Relaxed structures: amorphous Ge30Sb13As12Te45

A learned potential made each cell by melting and quenching, and DFT then relaxed it at 0 K.

A cell of the glass, with its volume free (As12Ge29Sb12Te44), relaxed in r2SCAN+rVV10:
97
Lattice="14.331 0 0 0 14.331 0 0 0 14.331" pbc="T T T"
Ge 2.998 7.053 0.376
Ge 0.082 13.633 0.395
Te 6.305 1.81 0.574
Te 10.839 4.726 0.731
Te 5.337 8.414 0.715
Ge 13.308 5.566 0.904
Te 12.457 11.594 0.904
Te 3.863 4.629 1.04
Sb 4.745 11.899 1.025
Ge 4.269 0.251 1.11
As 13.708 7.988 1.153
Te 1.963 11.196 1.179
Ge 1.626 2.987 1.346
Te 9.812 0.544 1.647
Te 8.619 11.037 1.57
Ge 12.155 2.34 1.901
Ge 8.486 8.32 2.062
As 1.445 7.345 2.299
Ge 11.646 13.335 2.719
Te 13.953 0.206 3.04
Te 14.224 4.275 3.039
Te 3.029 1.315 3.243
Te 10.982 7.994 3.168
Ge 2.227 9.518 3.208
Te 7.938 4.704 3.3
Ge 4.941 3.378 3.622
Ge 4.662 9.131 3.838
Ge 10.657 5.308 3.984
Te 4.814 11.86 3.956
Te 7.148 0.466 4.156
Ge 7.639 11.652 4.465
Te 3.61 5.47 4.601
Te 7.563 8.748 4.663
Ge 8.642 2.537 4.774
Te 11.253 2.327 4.922
Te 10.797 12.227 4.911
Te 0.588 10.253 5.154
Ge 5.652 2.138 5.711
Te 13.226 6.444 5.883
Sb 10.145 8.595 5.902
Ge 7.245 5.474 5.957
Te 0.893 2.671 6.177
Ge 4.218 9.034 6.319
As 9.715 5.947 6.382
Sb 1.856 0.051 6.474
Ge 10.464 0.13 6.582
Ge 1.872 8.61 6.736
As 7.615 3.12 6.924
Ge 2.929 4.328 6.964
Ge 7.144 11.526 7.011
Ge 1.238 6.226 7.076
Te 12.944 13.659 7.441
Te 4.44 0.712 7.512
Te 4.51 11.356 7.594
Te 5.177 7.203 7.946
Sb 10.393 3.848 8.038
Sb 10.45 11.507 8.275
As 12.488 7.289 8.377
Te 8.31 9.581 8.421
Te 12.806 9.937 8.414
Te 7.524 13.679 8.435
Te 13.13 4.06 9.071
Te 1.694 13.2 9.151
Sb 5.722 4.192 9.382
As 0.357 6.67 9.385
Te 1.622 9.185 9.38
Sb 13.414 0.394 10.052
Te 10.495 0.988 10.192
As 3.981 8.154 10.156
Te 2.065 2.6 10.297
Sb 5.363 10.472 10.393
Ge 9.221 12.979 10.354
As 8.778 6.901 10.47
As 9.595 4.607 10.578
Sb 3.723 0.195 10.743
Te 6.731 1.957 10.816
As 6.452 6.271 10.964
Ge 3.631 4.497 11.156
Te 13.533 12.336 11.619
Sb 12.054 4.494 11.717
Te 12.185 7.379 11.692
Te 10.112 10.213 12.077
Te 3.513 11.637 12.085
Ge 8.596 3.08 12.39
As 1.92 6.739 12.484
Te 7.552 13.403 12.591
As 6.63 8.939 12.776
Sb 0.031 8.662 12.995
Ge 11.308 12.518 13.016
Sb 9.086 7.589 13.119
Ge 4.674 3.141 13.191
Ge 10.291 0.679 13.269
Te 0.582 4.603 13.274
Te 6.965 5.095 13.293
Te 2.666 1.014 13.435
Ge 7.954 10.943 13.409
Te 12.972 1.485 13.648

A cell of the glass, with its volume free (As12Ge31Sb14Te46), relaxed in r2SCAN+rVV10:
103
Lattice="14.8118 0 0 0 14.8118 0 0 0 14.8118" pbc="T T T"
Te 1.135 6.458 0.335
Ge 5.837 5.019 0.359
Te 8.737 8.745 0.769
Ge 12.347 6.199 0.911
Sb 4.653 12.108 1.004
Ge 12.768 13.74 1.06
Te 12.814 8.966 1.208
Ge 1.085 0.649 1.311
Ge 9.76 6.404 1.291
Te 11.495 1.038 1.845
Te 5.094 6.967 1.887
Te 1.688 10.402 1.935
Sb 8.03 14.409 1.923
Sb 14.472 2.798 2.094
As 6.064 3.372 2.235
As 4.268 1.631 2.392
Sb 8.616 2.417 2.447
Sb 10.521 10.191 2.38
Ge 5.474 14.2 2.535
Te 2.074 3.93 2.982
Ge 0.905 6.479 2.953
Ge 14.725 8.813 3.046
Te 6.011 10.63 2.996
Te 2.179 14.044 3.248
Te 13.038 12.61 3.485
Te 9.116 5.423 3.632
Te 13.106 5.608 3.563
Te 9.166 12.993 4.135
Sb 6.227 5.672 4.167
Ge 4.15 9.419 4.368
Ge 11.494 14.788 4.411
Ge 2.568 7.454 4.604
Ge 0.075 14.174 4.751
Te 10.401 8.852 4.871
Te 13.962 1.73 4.968
Ge 5.329 13.917 5.062
As 14.094 9.555 5.282
As 2.481 10.973 5.276
Ge 12.631 7.549 5.39
Te 4.522 1.585 5.608
Te 6.184 8.436 5.824
Te 8.403 1.95 5.907
Te 3.526 5.362 5.882
Ge 7.654 14.274 5.886
As 1.469 8.938 6.353
Sb 4.351 12.112 6.849
Te 11.149 4.106 6.856
Ge 8.744 10.362 7.023
Te 11.014 12.027 7.01
Te 0.108 12.919 7.031
Sb 2.157 1.75 7.29
Ge 6.245 2.689 7.468
Te 0.251 5.592 7.521
Ge 5.01 6.83 7.639
Sb 12.353 6.477 7.934
Te 7.382 5.691 8.033
Sb 2.476 13.808 8.324
Ge 8.016 13.767 8.279
As 9.643 8.474 8.539
As 10.445 13.739 8.914
Te 14.097 1.574 9.023
Te 13.357 9.741 8.97
Te 7.208 11.46 9.08
Ge 7.233 8.184 9.193
Te 6.306 0.653 9.338
Sb 11.263 2.763 9.358
Te 3.265 3.084 9.503
Te 2.977 9.994 9.512
Sb 3.04 7.154 9.706
Sb 0.393 4.093 9.961
Ge 10.918 9.911 10.036
Te 12.379 4.978 10.674
Te 14.297 12.801 10.741
Te 8.181 3.569 10.796
As 9.953 12.14 10.756
Ge 0.856 0.296 10.957
Ge 14.063 8.951 11.393
Te 0.744 6.856 11.74
Ge 4.718 7.141 11.918
Te 7.245 7.856 11.879
Ge 5.917 13.402 11.927
Ge 2.598 10.79 11.969
Ge 11.947 13.062 11.952
Sb 9.606 5.63 12.158
Te 11.609 8.75 12.347
Te 11.672 0.801 12.447
As 8.521 1.613 12.584
Te 3.264 13.23 12.601
As 0.293 10.624 12.897
Ge 14.277 0.875 12.973
Te 4.361 4.785 12.994
Te 6.205 0.796 13.573
Te 3.963 9.132 13.636
Te 11.339 3.855 13.831
Te 0.029 3.229 13.86
Te 6.876 11.669 14.023
Ge 8.696 13.711 14.184
Te 11.267 12.106 14.43
As 8.203 5.237 14.478
Ge 1.4 8.978 14.532
Ge 9.017 2.938 14.635
As 0.03 13.874 14.605
Te 3.2 1.464 14.793

A cell of the glass, with its volume free (As12Ge29Sb12Te44), relaxed in r2SCAN+rVV10:
97
Lattice="14.473 0 0 0 14.473 0 0 0 14.473" pbc="T T T"
Te 1.269 11.63 0.364
Ge 12.34 1.206 0.499
Te 13.107 8.109 0.53
Te 4.972 5.409 0.668
Te 9.066 7.861 0.766
Sb 2.938 13.867 0.963
Ge 1.156 8.206 1.227
Te 8.118 0.857 1.254
As 4.894 9.628 1.396
Sb 12.198 5.587 1.561
Sb 10.488 10.159 1.62
Te 11.628 13.33 1.616
Te 4.732 2.22 1.92
Ge 8.162 4.146 2.117
Te 0.099 4.196 2.133
As 2.478 10.15 2.195
Te 8.129 11.509 2.41
Ge 1.395 6.336 2.823
Te 1.101 0.493 2.893
As 9.064 6.434 2.945
As 4.079 12.478 2.946
As 3.887 5.995 2.997
Ge 9.424 13.867 3.172
Ge 5.265 8.165 3.423
Sb 9.977 2.75 3.633
Sb 5.793 0.031 3.665
As 11.375 6.72 3.887
Ge 4.282 3.711 3.969
Te 14.071 10.71 4.057
Sb 13.185 13.335 4.214
Ge 11.431 9.834 4.688
Sb 2.319 13.186 4.841
As 6.408 4.267 5.048
Te 0.367 7.186 4.992
Sb 7.373 7.177 5
Te 3.992 9.63 5.175
Te 7.787 2.01 5.292
Ge 10.988 4.696 5.269
Sb 2.218 2.753 5.367
As 3.976 0.723 5.592
Te 8.464 9.684 5.585
Te 10.788 12.414 5.606
Te 6.339 12.612 6.185
Te 13.264 3.907 6.286
Sb 3.244 7.138 6.316
Sb 12.061 1.399 6.633
Te 14.428 14.377 6.982
Te 9.586 5.973 7.2
Ge 8.45 13.959 7.343
Te 11.952 9.088 7.374
Ge 5.892 4.474 7.481
Te 3.255 4.006 7.693
Te 0.978 10.687 7.771
Ge 4.752 14.186 7.756
Te 5.797 7.072 7.856
Ge 9.31 8.911 8.05
Ge 11.888 11.781 8.081
Ge 8.041 3.339 8.321
Ge 2.051 8.436 8.375
Ge 3.104 12.235 8.462
Te 0.101 6.601 8.938
Te 6.839 0.983 9.054
Te 5.06 10.491 9.15
Te 9.237 11.755 9.051
Te 11.029 1.726 9.279
Ge 3.148 1.273 9.518
Te 0.655 2.301 9.52
As 12.251 4.018 9.728
Ge 10.223 5.449 9.799
As 3.648 8.573 10.22
Ge 1.221 4.798 10.638
Te 8.074 4.433 10.77
Te 2.801 13.403 10.948
Te 3.817 5.039 11.049
Te 10.845 7.663 11.045
Ge 13.447 7.383 11.274
Ge 10.869 12.665 11.354
Ge 5.641 13.697 11.394
Te 13.935 9.954 11.54
Ge 3.586 2.473 11.689
Ge 7.065 10.453 11.691
Te 9.013 0.041 12.003
Ge 14.17 1.967 12.02
Sb 2.248 10.164 11.978
As 12.438 3.77 12.21
Te 6.5 7.863 12.298
As 14.293 5.383 12.65
Te 5.665 1.521 12.877
Te 13.267 14.162 12.887
Te 9.763 10.684 13.067
Te 2.253 7.603 13.356
Te 5.655 11.886 13.547
Te 1.708 2.624 13.574
Ge 9.99 1.589 14.04
Te 9.435 4.15 14.157
Ge 4.793 7.826 14.225
Ge 8.223 12.754 14.289

A cell of the glass, with its volume free (As12Ge31Sb14Te46), relaxed in r2SCAN+rVV10:
103
Lattice="14.8002 0 0 0 14.8002 0 0 0 14.8002" pbc="T T T"
Te 9.227 1.126 0.02
Ge 11.377 3.685 0.547
Ge 8.091 9.877 0.716
Te 1.705 8.291 1.03
As 12.157 9.306 1.03
Te 13.374 5.45 1.161
Ge 13.583 11.288 1.243
Ge 7.665 2.8 1.332
Te 3.545 4.501 1.433
Ge 8.839 7.538 1.611
Ge 7.436 12.274 1.592
Te 5.982 0.867 1.92
Te 12.719 0.844 2.173
Te 4.925 11.888 2.285
Ge 10.168 0.329 2.39
As 0.686 10.222 2.458
Te 6.639 6.604 2.715
Te 1.679 1.643 2.85
As 9.388 3.604 2.907
As 10.807 7.071 3.139
Te 10.185 12.689 3.242
Ge 2.313 6.085 3.274
As 11.368 9.459 3.354
Sb 13.055 13.042 3.356
Sb 4.185 2.78 3.667
Te 1.675 13.807 3.662
Ge 13.779 9.088 3.927
As 8.946 1.528 4.161
Ge 8.094 5.136 4.308
Te 3.766 8.341 4.292
As 12.101 3.859 4.566
As 14.637 6.829 4.554
Ge 5.833 12.055 4.744
Te 7.657 10.177 4.894
As 9.617 6.832 5.261
Ge 7.059 14.167 5.438
Ge 10.937 1.928 5.578
Sb 14.338 2.66 5.63
Te 2.615 4.394 5.604
Ge 1.471 8.438 5.655
Ge 6.119 7.92 5.772
Te 6.664 3.75 5.953
Te 14.588 10.496 6.045
Ge 2.816 13.837 6.033
Te 4.78 0.738 6.116
Te 12.847 0.274 6.266
Te 3.804 11.468 6.341
As 11.228 5.309 6.4
Ge 4.785 5.582 6.673
Ge 13.401 6.472 6.704
Te 11.355 11.631 7.269
Ge 8.673 10.801 7.652
Te 10.029 2.44 7.97
Te 14.15 4.279 7.989
Te 7.432 13.335 7.977
Te 1.201 14.274 8.041
Te 1.881 7.642 8.117
Ge 8.515 5.662 8.185
Te 5.773 8.992 8.354
Te 10.035 7.897 8.587
Sb 13.848 8.428 8.578
Sb 10.129 14.477 8.681
Sb 2.597 1.826 8.752
Ge 3.25 9.781 9.243
Te 4.658 4.793 9.302
Ge 6.513 6.669 9.372
Ge 11.489 10.476 9.726
Te 0.694 11.199 10.338
Te 13.101 14.52 10.253
Sb 7.324 2.668 10.414
Te 4.596 0.749 10.502
Sb 1.297 5.244 10.523
Te 9.25 4.816 10.732
Te 8.928 11.121 10.671
Te 0.735 2.422 10.831
Te 13.583 6.568 10.778
Ge 9.175 8.539 10.983
Te 9.082 0.47 11.241
Ge 13.083 11.952 11.158
Te 3.324 8.299 11.515
Sb 7.363 6.781 11.936
Ge 3.915 2.84 12.173
Sb 1.986 13.945 12.314
Ge 1.325 9.788 12.532
Te 11.272 8.488 12.572
Sb 5.053 10.969 12.565
Sb 11.981 0.683 12.678
Te 12.588 3.486 12.785
As 6.424 2.815 12.967
Te 1.616 5.497 13.384
Ge 13.411 12.129 13.689
Sb 14.556 7.717 13.781
Te 7.083 12.629 13.777
Te 10.822 12.662 13.927
Ge 5.761 0.45 13.975
Te 6.051 8.826 14.111
Sb 2.661 11.68 14.08
Te 14.544 14.49 14.089
Te 3.055 1.064 14.154
Ge 10.31 10.125 14.394
Te 9.374 5.578 14.468
Ge 14.783 3.567 14.591
As 6.845 4.633 14.697

A cell of the glass, with its volume free (As12Ge29Sb12Te44), relaxed in r2SCAN+rVV10:
97
Lattice="14.4164 0 0 0 14.4164 0 0 0 14.4164" pbc="T T T"
Te 7.454 8.905 0.133
As 6.15 14.072 0.336
As 0.107 1.282 0.374
Te 10.242 0.448 0.567
Ge 3.719 13.42 0.573
Ge 8.744 11.155 0.708
Ge 2.496 1.173 1.189
Ge 11.887 12.91 1.281
As 6.409 2.59 1.432
Te 1.64 5.406 1.394
Te 3.78 10.966 1.483
Ge 12.003 4.704 1.719
Ge 13.614 6.55 1.708
Te 9.836 6.175 1.761
As 10.853 10.647 1.896
Te 5.94 5.094 2.167
Te 7.195 12.599 2.271
Ge 13.52 0.076 2.388
Ge 3.54 4.653 3.094
As 5.197 1.218 3.163
Sb 9.762 0.258 3.38
Te 8.507 2.795 3.377
Te 0.403 11.174 3.401
As 3.013 2.216 3.473
Te 2.716 8.329 3.464
Te 6.425 8.611 3.816
Ge 12.333 3.586 3.888
Te 13.195 7.959 3.878
Sb 1.184 13.748 3.904
Ge 10.669 7.028 4.068
As 12.212 1.184 4.181
Te 9.847 11.016 4.335
Ge 8.876 8.595 4.926
Te 0.204 4.198 5.045
As 3.065 6.212 5.026
Ge 2.152 10.236 5.173
Sb 6.505 2.052 5.37
Te 4.067 12.094 5.403
Te 10.626 4.775 5.494
Ge 5.276 7.129 5.676
Te 7.292 13.81 5.796
Te 7.126 5.551 6.598
Ge 13.186 6.014 6.597
Te 12.894 9.888 6.713
Te 0.562 14.016 6.675
Ge 6.079 10.713 6.847
Te 10.985 13.599 6.983
Ge 1.07 9.442 7.269
Sb 8.178 8.054 7.514
Ge 13.151 12.312 7.575
Te 3.851 1.143 7.654
Sb 12.05 2.057 7.697
Te 4.476 8.674 7.682
Te 9.24 2.471 7.853
Ge 0.78 7.022 7.856
Ge 3.232 12.884 7.939
Sb 1.202 3.141 8.076
Te 2.912 5.391 8.233
Te 10.577 6.987 8.513
Sb 7.389 0.015 8.665
Te 13.163 4.56 8.911
Te 9.256 10.692 9.092
Te 5.661 12.046 9.199
Ge 9.734 13.238 9.307
Ge 11.687 9.328 9.668
Sb 1.37 10.602 9.707
Te 5.91 3.65 9.989
As 13.403 11.918 9.986
Te 0.228 8.012 10.289
Sb 4.347 1.229 10.518
Te 12.33 1.366 10.514
Ge 8.696 3.35 10.524
As 0.021 14.171 10.481
Te 1.821 2.463 10.853
Te 7.253 6.903 10.973
Ge 9.893 6.243 11.456
Te 8.153 0.995 11.662
Ge 8.253 9.815 11.68
Ge 10.448 13.926 11.7
Te 3.103 5.897 11.993
Te 4.309 9.347 11.958
Te 10.663 8.831 12.352
Sb 5.926 4.955 12.512
Te 13.477 5.51 12.579
Te 2.684 13.021 12.582
As 6.36 12.599 12.81
As 8.748 12.071 12.855
Ge 0.239 13.86 13.02
Ge 1.648 3.988 13.347
Te 9.172 4.273 13.494
Te 12.943 11.903 13.55
Sb 11.905 3.399 13.808
Te 4.095 2.42 13.926
Te 0.824 9.21 13.867
Ge 5.492 10.533 13.898
Ge 13.054 7.736 14.065
Sb 3.232 7.762 14.11

A cell of the glass, with its volume free (As12Ge31Sb14Te46), relaxed in r2SCAN+rVV10:
103
Lattice="14.9627 0 0 0 14.9627 0 0 0 14.9627" pbc="T T T"
Te 5.333 9.768 0.521
Te 0.305 11.194 0.501
Te 8.033 6.09 0.577
Te 6.474 14.614 0.641
Ge 3.735 6.386 0.822
Ge 7.277 2.2 1.311
Sb 1.781 3.294 1.289
As 8.616 12.113 1.499
Te 9.981 9.865 1.741
Te 10.529 13.989 1.658
As 3.303 8.604 1.795
Ge 13.48 8.129 2.287
Sb 11.202 6.752 2.422
Te 4.104 4.404 2.48
Sb 0.773 6.767 2.858
Te 3.635 12.453 2.917
Te 10.438 3.616 2.979
Te 0.624 14.482 2.961
Te 14.729 4.186 3.149
Ge 8.727 1.542 3.4
Ge 7.451 11.881 3.729
Ge 4.426 8.257 4.036
Ge 5.271 10.661 3.997
Te 13.317 10.014 4.149
Ge 9.567 9.184 4.211
Te 7.751 7.238 4.353
Sb 1.28 11.882 4.369
Te 6.793 14.317 4.417
Sb 13.701 0.631 4.65
Sb 4.013 0.209 4.822
As 12.258 6.058 4.866
Te 7.105 3.021 4.982
Te 11.7 13.569 5.038
As 2.496 9.356 5.337
Ge 11.602 8.373 5.359
Ge 9.949 0.511 5.454
Sb 9.927 4.75 5.507
Sb 0.472 7.68 5.505
As 9.045 11.204 5.486
Ge 2.117 13.69 6.203
Te 4.367 5.297 6.46
Te 5.191 11.359 6.623
Te 11.399 2.433 6.728
Ge 1.854 5.886 6.896
As 7.517 7.658 6.935
Ge 7.476 10.12 7.047
Te 0.571 3.653 7.149
As 8.393 14.464 7.132
Te 14.941 14.923 7.093
Ge 7.13 1.675 7.216
Te 4.619 1.04 7.477
Ge 5.142 7.481 7.622
Ge 3.317 9.316 7.657
Te 14.45 11.071 7.659
Te 11.005 9.143 7.819
Sb 13.929 8.241 8.314
Ge 9.969 6.554 8.668
Te 2.899 13.179 8.738
Te 12.439 5.43 8.82
Ge 1.722 10.856 8.955
Ge 10.221 2.088 9.126
Te 7.944 3.357 9.065
Te 1.755 7.264 9.121
Te 9.97 14.509 9.31
Te 7.995 10.697 9.546
Ge 0.967 3.433 9.706
Te 3.636 3.303 9.945
Te 5.717 6.397 9.922
As 0.033 1.29 10.533
Ge 12.341 11.323 10.56
Sb 2.641 0.665 11.044
Te 13.626 8.907 11.111
Te 11.67 2.67 11.202
Te 4.347 9.768 11.169
Sb 6.964 8.552 11.294
Ge 5.489 12.391 11.262
Te 14.644 12.74 11.302
Te 9.342 6.289 11.44
Ge 1.01 10.368 11.39
Ge 11.951 5.448 11.474
Te 6.71 0.308 11.57
As 0.128 4.879 11.579
Ge 3.486 3.832 12.533
Ge 0.138 2.609 12.648
As 2.145 5.863 12.584
Ge 12.176 0.339 12.756
Te 7.309 11.525 13.126
Te 11.288 11.484 13.142
Te 3.335 13.114 13.06
Te 5.919 3.958 13.328
Ge 4.906 0.521 13.55
As 2.347 1.894 13.492
Ge 7.983 14.015 13.465
Sb 3.032 10.274 13.705
Sb 13.494 12.953 13.932
Sb 5.799 6.762 14.014
Ge 9.78 7.574 13.995
Ge 10.121 0.078 14.214
Te 13.257 2.151 14.414
Te 9.27 2.503 14.558
Te 11.984 6.036 14.7
Te 13.853 8.874 14.785
As 1.492 5.709 14.931
